Relaxed structures: amorphous SiO2/HfO2 with an oxide layer of 75% Sn and 25% Ta

Each slab has the added oxide between SiO2 below and HfO2 above. Learned potentials melted, quenched and relaxed it. DFT then relaxed only its middle, for up to 12 steps.

A slab (Hf24O113Si24Sn6Ta2), relaxed in r2SCAN:
169
Lattice="10.5 0 0 0 10.5 0 0 0 29" pbc="T T F"
O 1.002 2.716 5.045
O 2.104 0.169 5.107
O 2.278 7.878 5.066
O 9.487 4.816 5.162
O 1.642 5.239 5.173
O 3.65 2.209 5.31
O 10.461 9.365 5.369
Si 0.465 4.179 5.587
Si 1.547 9.244 5.649
Si 2.14 1.703 5.66
O 7.857 9.764 5.715
O 6.905 5.936 5.81
O 4.192 6.049 5.752
Si 2.596 6.413 5.771
O 9.032 7.354 5.753
O 5.622 3.816 5.909
Si 8.516 5.862 6.023
O 6.033 1.217 6.082
Si 9.152 8.893 6.181
Si 4.952 2.414 6.258
Si 5.515 5.344 6.425
Si 6.982 0.121 6.784
O 0.287 3.91 7.177
O 2.01 1.713 7.296
O 2.138 6.531 7.327
O 1.738 9.137 7.252
O 8.753 5.523 7.587
O 6.092 9.52 7.614
O 8.085 0.843 7.767
O 4.447 2.524 7.808
O 9.304 9.105 7.816
O 5.449 5.414 8.06
Si 2.284 7.912 8.149
O 3.814 0.083 8.175
Si 3.244 1.565 8.338
Si 9.769 4.477 8.277
O 3.886 8.082 8.398
Si 4.805 9.402 8.585
Si 8.993 10.362 8.764
O 8.679 3.299 8.919
O 10.355 0.497 9.351
Si 5.332 5.551 9.646
O 1.711 7.785 9.639
O 10.435 5.027 9.658
O 2.994 2.115 9.822
O 4.12 4.543 9.919
O 8.144 9.758 10.034
O 5.316 9.513 10.107
Sn 7.287 3.258 10.341
O 6.73 5.071 10.256
O 5.146 6.96 10.37
O 0.28 2.665 10.661
Si 3.906 3.15 10.693
Si 0.326 1.06 10.83
O 5.426 2.48 10.931
Si 10.333 4.141 11.03
Si 2.182 7.583 11.195
Si 5.016 8.341 11.184
O 1.617 0.511 11.529
O 2.686 6.094 11.532
O 3.476 8.496 11.643
O 8.767 4.091 11.69
O 9.513 0.697 11.762
Ta 8.153 9.967 11.908
O 3.084 3.549 12.034
O 0.875 7.945 11.999
O 0.663 4.742 12.227
O 6.866 0.705 12.267
O 6.165 8.466 12.335
Si 2.258 4.883 12.524
O 9.08 8.614 12.832
O 6.683 3.545 12.977
Si 7.954 4.524 13.19
O 7.508 6.057 13.2
O 4.033 1.2 13.4
Si 0.142 8.361 13.389
Sn 5.832 1.826 13.467
Hf 2.054 0.714 13.607
O 0.944 2.266 13.946
O 0.763 9.734 13.882
O 2.464 5.175 14.055
Sn 6.655 7.545 14.103
O 8.905 4.12 14.376
O 0.177 7.151 14.415
O 8.714 1.133 14.469
O 7.382 9.145 14.834
Hf 9.873 2.542 15.034
O 6.162 1.206 15.308
O 5.247 6.941 15.295
O 2.803 7.927 15.387
O 2.583 0.5 15.549
Sn 1.672 6.296 15.465
Hf 7.983 0.089 16.035
O 4.282 2.952 16.141
Hf 4.266 0.926 16.24
Si 4.207 7.918 16.15
O 4.946 9.4 16.257
O 0.225 5.561 16.541
O 3.107 5.447 16.681
O 9.555 9.546 16.691
O 9.636 1.989 16.892
Ta 4.225 4.218 17.485
O 4.051 7.732 17.786
O 6.922 0.249 17.854
O 6.052 4.252 17.981
O 1.355 7.544 18.069
O 6.699 7.792 18.065
O 1.326 0.511 18.219
O 4.125 0.492 18.243
Hf 0.108 9.251 18.277
Hf 10.435 5.907 18.431
Hf 5.387 9.266 18.433
O 0.607 3.926 18.622
Sn 10.417 1.981 18.708
O 3.397 3.016 18.686
O 8.579 5.419 18.999
O 9.503 7.754 19.091
O 9.501 0.144 19.346
O 3.551 5.53 19.316
O 8.677 2.569 19.498
Hf 2.764 7.409 19.531
Hf 7.195 4.043 19.59
Hf 7.643 7.296 19.638
Hf 2.675 0.323 19.705
Sn 7.635 0.731 19.721
Hf 2.217 4.089 19.838
O 3.925 9.099 19.918
O 1.405 9.244 20.135
O 6.305 2.202 20.229
O 1.171 5.907 20.186
O 6.699 9.346 20.161
O 1.367 2.107 20.262
O 6.417 5.782 20.308
O 2.456 0.517 21.87
O 7.703 0.513 21.858
O 2.459 4.015 21.877
O 7.706 4.02 21.86
O 2.456 7.51 21.87
O 7.704 7.512 21.865
O 5.176 0.506 22.058
O 10.432 0.516 22.06
O 5.182 4.009 22.067
O 10.433 4.012 22.064
O 5.18 7.506 22.064
O 10.431 7.514 22.058
Hf 6.293 2.258 22.342
Hf 1.047 9.263 22.349
Hf 6.294 9.258 22.347
Hf 1.05 2.264 22.358
Hf 1.05 5.763 22.355
Hf 6.299 5.759 22.352
Hf 8.959 0.513 23.444
Hf 8.96 4.012 23.447
Hf 8.963 7.513 23.447
Hf 3.712 0.505 23.455
Hf 3.715 4.006 23.46
Hf 3.712 7.505 23.455
O 2.42 2.258 23.833
O 7.668 2.265 23.809
O 2.42 5.765 23.832
O 7.67 5.764 23.826
O 2.42 9.262 23.821
O 7.668 9.269 23.816
O 4.864 2.252 23.877
O 10.108 2.261 23.879
O 4.864 5.755 23.882
O 10.109 5.765 23.873
O 4.863 9.255 23.88
O 10.109 9.263 23.872

A slab (Hf24O113Si24Sn6Ta2), relaxed in r2SCAN:
169
Lattice="10.5 0 0 0 10.5 0 0 0 30" pbc="T T F"
O 3.56 4.599 5.441
O 1.228 3.155 5.644
O 6.222 5.467 5.695
O 5.62 2.829 5.767
O 1.014 5.761 5.794
O 0.452 0.403 6.039
Si 5.069 4.354 6.088
Si 2.032 4.522 6.093
O 8.871 6.285 6.109
O 6.392 0.08 6.152
O 6.923 8.059 6.216
O 0.21 8.219 6.299
Si 7.275 6.494 6.45
Si 0.953 1.858 6.605
Si 10.4 6.647 6.595
Si 6.131 1.59 6.719
Si 7.186 9.444 7.031
Si 10.399 9.663 6.971
O 8.786 9.761 7.142
O 2.431 1.623 7.214
O 7.603 1.926 7.279
O 10.278 2.245 7.659
O 4.848 4.446 7.694
O 2.263 4.556 7.705
O 5.017 1.381 7.873
O 8.531 4.134 8.034
O 7.056 6.276 8.042
Si 8.781 2.547 8.166
O 0.083 6.417 8.205
Si 3.51 1.493 8.407
O 0.661 9.747 8.417
O 6.623 9.384 8.566
Si 3.548 4.322 8.664
Si 7.683 5.137 8.973
O 3.064 0.186 9.216
O 3.448 2.837 9.311
Si 10.486 5.762 9.649
O 8.552 2.021 9.67
Si 1.564 10.253 9.669
O 6.621 4.415 9.894
O 3.52 5.379 9.874
O 8.837 5.865 9.976
O 0.421 4.275 10.1
Si 6.545 9.185 10.198
O 4.946 8.899 10.427
O 0.955 6.701 10.531
O 0.819 0.858 10.569
O 1.857 9.011 10.678
O 6.891 0.183 10.762
O 7.395 8.005 10.904
Si 7.867 1.43 11.036
Si 6.366 4.08 11.473
Si 3.6 5.047 11.478
Si 0.943 7.939 11.546
O 4.762 3.923 11.626
O 7.08 2.661 11.761
Si 0.592 4.267 11.775
O 9.076 0.925 11.962
Si 0.158 1.207 12.038
O 9.955 8.191 12.021
Sn 3.99 8.466 12.028
O 2.163 4.644 12.068
Sn 8.514 6.732 12.058
O 4.165 6.41 12.203
O 0.409 2.77 12.314
O 9.994 5.3 12.347
O 6.889 5.378 12.325
O 2.038 7.932 12.803
O 0.757 0.31 13.225
O 3.62 10.127 13.155
O 5.442 8.276 13.452
O 8.224 6.915 14.043
Hf 5.393 6.277 14.068
O 4.619 4.466 14.176
Sn 1.849 9.542 14.156
O 6.818 0.06 14.289
Sn 5.028 9.789 14.764
O 9.131 1.732 15.106
Si 8.229 5.814 15.245
O 9.177 4.539 15.264
O 6.68 5.332 15.364
O 0.896 8.366 15.431
O 4.267 6.945 15.497
O 3.199 9.392 15.6
O 6.55 2.437 15.662
Ta 7.714 0.813 15.782
Ta 5.23 3.71 15.792
O 3.563 2.825 16.008
O 1 2.778 16.348
Hf 9.633 3.146 16.57
O 2.119 5.231 16.595
O 8.591 6.653 16.612
O 8.69 9.822 16.613
O 5.599 10.402 16.551
Si 2.332 3.619 16.72
Hf 2.768 7.508 16.752
Hf 9.88 8.2 16.789
O 5.064 4.719 17.318
O 8.386 1.847 17.563
O 1.001 7.307 17.733
O 3.55 8.769 18.145
O 9.936 4.684 18.218
O 2.493 3.539 18.34
Sn 4.792 0.023 18.472
O 5.641 1.844 18.505
O 0.054 0.224 18.704
O 3.261 6.383 18.741
O 9.3 7.892 18.665
O 2.849 0.825 18.833
Hf 8.351 5.935 18.834
O 6.591 7.029 18.756
Hf 1.397 5.315 18.881
O 6.784 9.876 18.863
Hf 8.518 0.399 19.053
Hf 5.172 5.539 19.118
O 7.055 4.481 19.304
Si 1.444 0.34 19.531
Hf 3.219 8.001 20.13
Hf 6.281 2.687 20.183
O 1.507 9.341 20.224
O 4.779 9.347 20.24
Hf 2.981 2.778 20.256
O 4.65 4.051 20.279
Hf 6.657 8.406 20.284
Sn 10.188 8.229 20.415
O 8.03 1.622 20.484
O 1.708 4.304 20.5
O 1.208 6.854 20.506
O 8.564 9.422 20.58
O 1.375 1.454 20.705
O 8.472 6.692 20.685
O 4.888 6.873 20.722
O 4.705 1.561 20.823
O 3.062 2.71 22.384
O 6.565 2.713 22.381
O 10.056 2.716 22.385
O 3.078 7.959 22.377
O 6.572 7.962 22.377
O 10.064 7.964 22.384
O 3.067 0.184 22.573
O 6.571 0.187 22.572
O 10.069 0.186 22.576
O 3.071 5.432 22.577
O 6.571 5.434 22.579
O 10.071 5.437 22.587
Hf 1.318 1.3 22.866
Hf 4.819 1.301 22.862
Hf 8.319 1.305 22.864
Hf 1.323 6.547 22.867
Hf 4.822 6.55 22.863
Hf 8.319 6.553 22.869
Hf 3.069 3.963 23.97
Hf 6.567 3.964 23.969
Hf 10.066 3.964 23.974
Hf 3.073 9.212 23.962
Hf 6.572 9.215 23.962
Hf 10.07 9.216 23.967
O 1.313 2.667 24.34
O 4.818 2.67 24.337
O 8.312 2.671 24.342
O 1.328 7.918 24.334
O 4.826 7.92 24.335
O 8.316 7.922 24.341
O 1.323 5.109 24.399
O 4.817 5.113 24.395
O 8.318 5.114 24.399
O 1.321 10.359 24.393
O 4.82 10.363 24.387
O 8.322 10.365 24.39

A slab (Hf24O113Si24Sn6Ta2), relaxed in r2SCAN:
169
Lattice="10.5 0 0 0 10.5 0 0 0 29" pbc="T T F"
O 8.038 7.598 5.047
O 1.297 8.131 5.133
O 9.515 9.741 5.07
O 1.614 5.299 5.25
O 1.598 0.231 5.297
O 8.597 4.931 5.433
O 2.584 2.646 5.547
O 6.602 9.758 5.526
Si 0.568 9.525 5.63
Si 8.099 9.102 5.677
O 4.185 0.449 6.008
O 0.085 3.268 6.045
Si 8.619 6.443 6.011
Si 1.216 6.733 5.973
Si 2.69 1.112 6.13
Si 1.607 3.85 6.055
O 10.165 6.702 6.413
Si 9.147 3.828 6.508
O 7.977 2.748 6.674
Si 5.559 10.349 6.666
O 2.138 6.81 7.308
O 8.351 9.051 7.289
O 0.426 9.484 7.257
O 6.371 1.012 7.413
O 7.773 6.522 7.384
O 2.039 4.202 7.573
O 2.243 1.185 7.699
O 9.152 0.88 7.874
Si 7.746 1.691 7.87
O 5.19 9.317 7.898
O 9.245 4.48 8.017
Si 9.56 9.828 8.044
Si 2.451 5.575 8.321
O 6.657 4.666 8.644
Si 8.066 5.465 8.564
O 4.051 5.562 8.567
Si 2.613 1.123 9.237
O 4.221 0.915 9.35
O 7.53 2.129 9.424
Si 5.022 9.983 9.385
Si 5.27 5.071 9.579
O 1.625 5.492 9.708
O 9.671 9.639 9.658
O 1.99 2.487 9.779
O 8.806 6.139 9.822
O 2.012 10.295 9.949
O 6.42 10.343 10.08
O 4.225 8.948 10.329
O 4.418 4.021 10.545
Si 7.049 1.209 10.684
O 5.943 6.102 10.674
O 1.886 7.834 10.669
Si 2.717 9.172 10.869
Sn 0.61 2.854 11.088
Si 1.741 6.317 11.11
Si 9.682 10.339 11.134
O 9.513 3.973 11.182
Si 9.359 5.613 11.259
O 8.302 0.618 11.507
O 0.249 1.004 11.493
O 6.144 2.058 11.69
O 0.292 6.149 11.8
Si 3.458 4.162 11.903
O 3.029 5.767 11.937
O 2.016 3.494 12.223
Si 6.621 6.032 12.185
O 8.24 6.256 12.219
O 9.918 9.119 12.186
O 2.664 9.543 12.43
O 6.606 4.491 12.67
Si 5.907 3.069 12.947
O 4.341 3.482 13.082
O 5.891 7.11 13.125
O 5.057 9.858 13.499
Si 3.499 9.622 13.804
Sn 9.482 9.187 14.06
O 7.722 10.225 14.25
O 6.473 2.391 14.289
Sn 6.321 8.616 14.345
O 8.14 7.716 14.578
O 2.849 0.331 14.658
O 3.362 8.205 14.655
Sn 8.143 1.55 14.91
O 9.276 3.144 14.915
O 10.143 0.371 14.98
O 10.46 8.092 15.407
Sn 1.427 0.373 15.962
O 5.551 8.774 16.187
O 7.783 5.699 16.346
Ta 9.079 7.284 16.391
Ta 3.632 7.57 16.436
O 10.29 5.602 16.538
O 4.931 6.175 16.462
Hf 9.06 4.028 16.631
O 1.312 2.126 16.75
O 7.762 2.006 16.843
O 2.307 6.381 16.828
O 1.93 9.125 16.888
O 8.047 8.721 17.021
Sn 6.281 5.542 17.744
Hf 6.325 9.019 18.128
O 4.304 8.159 18.217
O 10.276 3.749 18.303
O 5.214 3.85 18.269
Hf 1.005 5.717 18.279
O 9.842 7.293 18.32
O 5.599 0.484 18.367
O 7.72 4.162 18.356
O 0.034 0.39 18.514
O 2.617 0.513 18.469
Hf 6.6 2.278 18.488
Hf 1.389 2.251 18.748
O 2.34 4.195 18.78
O 6.85 7.129 18.804
Hf 1.41 9.308 18.859
O 1.975 7.303 19.19
O 7.937 9.423 19.569
O 8.104 2.049 19.759
Hf 4.09 0.468 19.868
Hf 3.979 3.865 19.932
Hf 9.252 0.389 20.024
Hf 9.143 4.022 20.044
Hf 8.737 7.496 20.021
Hf 3.761 7.632 20.121
O 2.925 2.167 20.193
O 5.393 2.249 20.297
O 0.195 5.485 20.26
O 4.63 5.758 20.311
O 5.29 9.149 20.319
O 2.798 9.408 20.325
O 0.062 2.216 20.389
O 8.194 5.679 20.446
O 10.399 9.098 20.381
O 1.812 0.45 21.969
O 7.063 0.449 21.973
O 1.81 3.95 21.971
O 7.062 3.949 21.975
O 1.812 7.449 21.968
O 7.064 7.448 21.973
O 4.534 0.45 22.165
O 9.784 0.449 22.161
O 4.532 3.947 22.165
O 9.782 3.95 22.166
O 4.536 7.448 22.164
O 9.783 7.45 22.165
Hf 0.399 9.2 22.45
Hf 0.398 2.201 22.452
Hf 5.65 2.2 22.457
Hf 0.398 5.701 22.452
Hf 5.649 5.697 22.456
Hf 5.65 9.199 22.455
Hf 3.062 0.448 23.555
Hf 8.315 0.448 23.556
Hf 3.061 3.947 23.556
Hf 8.312 3.949 23.559
Hf 3.063 7.448 23.552
Hf 8.313 7.449 23.558
O 1.767 2.201 23.927
O 7.019 2.201 23.932
O 1.766 5.704 23.926
O 7.017 5.7 23.931
O 1.768 9.202 23.925
O 7.018 9.202 23.93
O 4.209 2.198 23.982
O 9.46 2.197 23.979
O 4.207 5.697 23.977
O 9.46 5.7 23.98
O 4.209 9.197 23.978
O 9.461 9.199 23.978

A slab (Hf24O113Si24Sn6Ta2), relaxed in r2SCAN:
169
Lattice="10.5 0 0 0 10.5 0 0 0 30" pbc="T T F"
O 6.117 7.909 5.517
O 3.55 8.438 5.455
O 0.806 8.001 5.65
O 8.722 7.001 5.688
O 2.307 5.9 5.897
O 5.354 0.035 6.115
Si 2.321 7.546 6.078
Si 4.986 8.916 6.142
O 6.654 5.325 6.158
Si 7.18 6.887 6.248
O 6.625 2.439 6.519
Si 10.06 7.42 6.554
Si 6.469 0.862 7.04
O 7.717 10.283 6.983
O 0.992 3.598 7.091
Si 6.401 3.985 7.1
Si 1.484 5.181 7.145
O 0.138 6.085 7.315
O 9.618 8.591 7.606
O 4.889 4.062 7.67
O 7.299 7.582 7.733
O 2.421 7.739 7.692
O 4.834 8.659 7.748
Si 8.091 9.01 7.971
O 7.447 4.266 8.3
Si 1.266 2.675 8.425
O 2.571 5.163 8.371
O 0.709 1.144 8.538
Si 3.432 8.661 8.543
O 2.777 10.134 8.535
O 2.889 2.609 8.617
O 6.251 1.048 8.664
Si 3.678 4.028 8.737
O 8.029 9.744 9.43
Si 1.72 0.303 9.6
Si 7.65 3.571 9.86
Si 6.967 0.398 9.953
O 3.869 8.22 10.012
O 1.159 3.393 10.09
O 9.2 3.978 10.128
O 3.904 3.848 10.322
O 7.561 1.942 10.373
O 0.724 9.888 10.438
O 2.512 1.283 10.671
O 6.636 4.47 10.719
O 5.907 9.92 10.749
Si 2.699 2.875 10.961
O 5.998 7.105 11.073
Si 5.107 8.485 11.07
Si 10.429 4.001 11.157
O 0.421 5.417 11.67
Si 6.324 5.664 11.799
O 10.401 7.892 11.836
Si 0.331 9.443 11.976
O 10.321 2.95 12.337
O 2.709 3.351 12.459
O 4.359 8.622 12.456
O 9.477 10.229 12.495
O 7.714 5.857 12.606
Si 0.443 6.67 12.739
O 5.138 5.146 12.755
O 1.631 9.582 12.889
O 1.887 6.916 13.374
O 6.933 0.292 13.497
O 4.39 1.475 13.508
Sn 4.424 3.502 13.592
Si 8.495 0.035 13.767
O 9.872 6.422 13.945
Hf 3.069 8.484 13.868
Si 8.377 5.808 14.086
Sn 10.368 2.836 14.3
O 8.944 1.473 14.374
O 1.446 1.674 14.372
O 8.717 4.219 14.444
O 6.104 2.89 14.616
Ta 5.45 0.637 14.793
O 5.357 9.243 14.75
O 8.675 9.34 14.904
O 7.397 6.557 15.132
O 4.077 6.989 15.099
O 3.131 10.203 15.082
O 3.388 4.04 15.193
Si 1.727 0.419 15.36
O 0.672 9.699 15.407
Hf 7.733 2.834 15.781
Sn 5.871 7.639 15.801
Si 9.76 9.325 16.118
O 6.946 0.975 16.201
O 9.877 2.809 16.291
O 4.631 1.364 16.623
Hf 3.3 5.777 16.562
O 1.771 7.106 16.597
O 1.672 1.202 16.849
Sn 3.181 2.717 16.848
O 9.928 8.002 17.037
O 1.759 4.232 17.062
O 7.31 4.163 17.066
O 9.488 10.489 17.184
O 6.016 8.992 17.276
O 5.233 6.474 17.415
O 4.333 4.225 17.544
Hf 10.315 1.596 17.859
Hf 6.333 0.892 18.168
Ta 0.921 7.57 18.211
O 8.165 1.977 18.384
Hf 6.043 4.713 18.423
O 2.612 6.176 18.702
O 1.948 9.088 18.655
O 7.49 6.386 18.812
O 2.733 2.642 18.894
Sn 1.478 4.378 19.044
Sn 6.424 8.068 18.98
O 0.102 5.904 19.12
O 7.406 9.836 19.079
O 5.736 2.662 19.18
O 10.418 3.186 19.276
O 4.678 0.411 19.493
O 10.08 0.785 19.839
O 9.984 8.162 19.763
O 4.722 8.077 19.97
O 5.24 5.158 20.225
Hf 3.215 9.582 20.178
Hf 4.024 2.243 20.292
Hf 8.751 2.55 20.277
Hf 8.899 6.346 20.254
Hf 3.697 6.287 20.437
Hf 8.933 9.776 20.375
O 8.104 4.444 20.669
O 2.468 4.506 20.807
O 2.585 0.87 20.884
O 7.688 0.979 20.938
O 2.381 7.872 20.928
O 7.647 7.925 20.851
O 3.665 2.684 22.483
O 8.914 2.681 22.482
O 3.666 6.173 22.482
O 8.915 6.178 22.481
O 3.668 9.674 22.477
O 8.921 9.676 22.481
O 1.135 2.677 22.673
O 6.386 2.678 22.676
O 1.136 6.176 22.673
O 6.387 6.176 22.678
O 1.141 9.677 22.68
O 6.391 9.675 22.67
Hf 2.252 0.928 22.962
Hf 7.504 0.928 22.958
Hf 2.256 4.427 22.964
Hf 7.504 4.427 22.964
Hf 2.255 7.925 22.96
Hf 7.507 7.926 22.964
Hf 4.917 2.677 24.069
Hf 10.166 2.677 24.067
Hf 4.918 6.175 24.07
Hf 10.169 6.176 24.067
Hf 4.92 9.674 24.062
Hf 10.168 9.675 24.069
O 3.621 0.929 24.433
O 8.868 0.93 24.435
O 3.622 4.434 24.443
O 8.873 4.434 24.44
O 3.624 7.927 24.432
O 8.875 7.928 24.439
O 0.811 0.928 24.491
O 6.062 0.924 24.483
O 0.816 4.424 24.49
O 6.066 4.423 24.494
O 0.817 7.924 24.49
O 6.067 7.928 24.49

A slab (Hf24O113Si24Sn6Ta2), relaxed in r2SCAN:
169
Lattice="10.5 0 0 0 10.5 0 0 0 29" pbc="T T F"
O 10.174 3.996 5.018
O 0.719 6.55 5.086
O 10.313 9.225 5.179
O 7.575 3.194 5.32
O 9.475 1.37 5.409
O 2.319 4.42 5.396
O 6.128 1.006 5.496
Si 9.132 2.937 5.726
O 4.923 3.544 5.671
Si 0.816 5 5.65
Si 0.765 8.012 5.79
O 2.261 8.677 5.85
O 4.152 6.164 5.939
Si 6.217 2.586 5.997
Si 10.264 0.127 6.063
O 5.412 8.695 6.073
O 3.888 0.28 6.249
Si 3.755 4.588 6.169
O 1.303 0.606 6.279
Si 5.433 10.312 6.39
Si 2.505 10.096 6.652
Si 4.936 7.294 6.815
O 0.504 5.069 7.248
O 9.269 3.171 7.331
O 6.242 6.45 7.262
O 0.287 7.834 7.334
O 9.679 10.195 7.526
O 6.409 2.52 7.622
O 3.454 4.271 7.733
O 8.171 8.088 7.684
O 6.099 10.469 7.873
Si 9.75 4.507 8.116
O 4.032 7.667 8.119
Si 9.619 8.668 8.084
O 8.523 5.543 8.242
O 2.544 9.824 8.244
Si 7.463 6.754 8.255
Si 6.594 1.3 8.684
Si 2.695 8.132 8.884
O 2.16 6.487 8.959
O 8.173 1.138 9.065
Si 2.941 5.031 9.147
O 10.1 4.345 9.642
O 9.807 8.568 9.672
O 6.994 6.986 9.765
O 2.073 3.879 9.943
O 5.872 1.651 10.09
O 4.207 5.311 10.167
O 0.091 1.944 10.265
Si 9.056 1.423 10.399
O 2.491 8.519 10.426
Si 0.611 3.49 10.54
O 8.169 2.563 11.174
Si 9.436 9.008 11.194
O 9.033 0.061 11.267
Si 7.369 6.789 11.324
Si 6.557 2.394 11.373
O 5.93 3.849 11.552
Si 4.967 5.152 11.585
O 8.368 5.551 11.562
O 8.179 8.144 11.785
Si 1.882 8.405 11.914
O 5.897 6.448 11.964
O 0.311 8.824 12.012
O 0.384 3.887 12.084
O 1.84 6.847 12.453
O 6.405 1.454 12.666
O 3.956 4.868 12.836
O 2.854 9.273 12.824
Sn 9.287 4.657 12.999
Si 1.299 6.577 13.945
O 8.65 3.077 13.969
Si 5.718 1.25 14.102
O 10.396 5.825 14.117
O 5.046 10.311 14.144
O 4.769 2.553 14.299
O 7.68 5.935 14.415
Ta 3.697 4.109 14.566
Sn 3.209 9.816 14.666
O 1.602 0.387 14.942
O 2.453 5.78 14.883
O 1.271 7.931 14.868
O 2.166 3.2 15.099
O 6.898 1.208 15.32
Sn 8.333 2.639 15.82
O 3.816 8.292 15.906
O 6.677 8.262 15.914
O 4.634 4.643 16.051
Ta 7.853 6.478 16.088
O 9.309 0.873 16.208
O 9.1 8.027 16.226
Sn 7.933 9.827 16.195
O 3.883 0.801 16.349
Sn 2.054 1.678 16.352
O 8.678 4.601 16.427
Sn 2.211 7.149 16.455
O 6.303 6.233 17.404
Hf 5.229 8.187 17.413
O 0.568 2.866 17.628
O 6.437 10.102 17.612
O 0.778 6.134 17.709
O 1.483 8.567 17.69
O 1.454 0.536 17.919
O 3.278 2.84 17.927
O 5.853 2.781 17.922
O 3.547 6.408 17.88
O 8.557 2.665 17.972
Hf 4.658 4.5 18.081
O 8.788 6.34 18.139
Hf 4.647 1.07 18.199
O 9.02 9.764 18.179
Hf 9.908 4.514 18.255
Hf 10.072 7.95 18.327
Hf 10.002 1.127 18.4
O 4.046 9.588 18.364
O 6.179 8.052 19.296
Hf 2.302 9.596 19.403
Hf 1.946 2.745 19.545
Hf 7.164 2.775 19.525
Hf 7.27 6.34 19.522
O 6.104 4.665 19.563
Hf 2.123 6.307 19.554
Hf 7.335 9.825 19.559
O 0.857 4.527 19.69
O 6.088 0.986 19.759
O 3.332 1.061 19.888
O 8.627 4.463 19.894
O 3.415 4.586 19.867
O 0.774 7.94 19.92
O 8.561 1.058 19.953
O 0.603 1.357 20.032
O 8.609 8.04 19.992
O 3.319 7.913 20.059
O 2.233 2.793 21.624
O 7.484 2.795 21.629
O 2.224 6.279 21.627
O 7.474 6.279 21.629
O 2.231 9.783 21.626
O 7.484 9.783 21.627
O 4.758 2.788 21.822
O 10.007 2.785 21.819
O 4.75 6.287 21.828
O 10.001 6.281 21.823
O 4.754 9.784 21.823
O 10.008 9.779 21.816
Hf 3.643 1.037 22.111
Hf 8.894 1.032 22.109
Hf 3.637 4.535 22.114
Hf 8.884 4.531 22.115
Hf 3.637 8.034 22.114
Hf 8.889 8.03 22.112
Hf 0.975 2.784 23.207
Hf 6.226 2.787 23.212
Hf 0.97 6.279 23.211
Hf 6.221 6.285 23.215
Hf 0.974 9.78 23.207
Hf 6.224 9.784 23.209
O 2.265 1.036 23.575
O 5.077 1.036 23.637
O 7.517 1.036 23.576
O 10.326 1.03 23.634
O 2.261 4.533 23.585
O 5.07 4.535 23.643
O 7.511 4.535 23.59
O 10.32 4.531 23.641
O 2.262 8.032 23.582
O 5.072 8.039 23.644
O 7.514 8.032 23.58
O 10.322 8.033 23.639
